Relaxed structures: Pm-3m Ni3Si(111) on Fm-3m Ag(111)

1 cell of Ni3Si(111) on 3 of Ag(111), with [1-10] along [1-21]; the film is strained by +2.2% and +2.2% in the plane and −1.3% along its normal. The learned potential PET-MAD placed the film on the substrate, for up to three pairs of terminations. DFT then relaxed up to 6 Å on each side of the interface, with the rest of the substrate held and the rest of the film rigid, and the same atoms of each slab alone.

The interface (15 Ag, 18 Ni and 6 Si atoms), relaxed in r2SCAN+rVV10:
39
Lattice="0 5.0002 0 -4.3303 -2.5001 0 0 0 34.56" pbc="T T F"
Ag -4.329 -0.834 6.528
Ag -2.886 1.666 6.528
Ag -1.442 4.166 6.528
Ag -2.886 -0.004 8.887
Ag -4.329 2.496 8.887
Ag -1.442 2.496 8.887
Ag -2.887 -1.667 11.237
Ag -1.443 0.833 11.237
Ag 0 3.334 11.237
Ag -4.327 -0.843 13.585
Ag -2.888 1.666 13.584
Ag -1.433 4.166 13.584
Ag -2.878 -0.002 15.926
Ag -1.44 2.493 15.925
Ag -0.001 4.995 15.949
Ni -4.289 0.03 18.206
Ni -2.108 1.221 18.214
Ni -2.158 3.746 18.21
Si -4.281 2.497 18.424
Si -2.845 0.009 20.171
Ni -0.669 1.287 20.212
Ni -2.816 2.489 20.218
Ni -0.704 3.748 20.22
Ni -3.554 -1.241 22.165
Ni -1.407 0.023 22.164
Ni -3.572 1.251 22.168
Si -1.398 2.507 22.217
Ni -4.282 0.009 24.147
Ni -2.123 1.263 24.146
Si -4.282 2.514 24.133
Ni -2.118 3.766 24.144
Si -2.832 0.014 26.127
Ni -0.679 1.26 26.092
Ni -2.847 2.519 26.088
Ni -0.672 3.766 26.091
Ni -3.547 -1.214 28.036
Ni -1.412 0.014 28.041
Ni -3.545 1.244 28.034
Si -1.397 2.516 28.022

The strained slab of Pm-3m Ni3Si(111) alone (18 Ni and 6 Si atoms), relaxed in r2SCAN+rVV10:
24
Lattice="0 5.0002 0 -4.3303 -2.5001 0 0 0 23.04" pbc="T T F"
Ni -4.278 -0.002 6.626
Ni -2.14 1.23 6.632
Si -4.293 2.501 6.634
Ni -2.138 3.762 6.626
Si -2.848 0.002 8.547
Ni -0.686 1.259 8.574
Ni -2.841 2.502 8.575
Ni -0.687 3.748 8.572
Ni -3.568 -1.246 10.528
Ni -1.409 0.005 10.528
Ni -3.569 1.248 10.529
Si -1.403 2.505 10.546
Ni -4.288 0.001 12.502
Ni -2.129 1.254 12.501
Si -4.288 2.506 12.487
Ni -2.123 3.758 12.499
Ni -0.685 1.252 14.446
Ni -2.853 2.51 14.442
Ni -0.678 3.757 14.446
Si -2.838 0.006 14.482
Ni -3.553 -1.222 16.391
Ni -1.418 0.005 16.396
Ni -3.55 1.236 16.388
Si -1.403 2.508 16.377
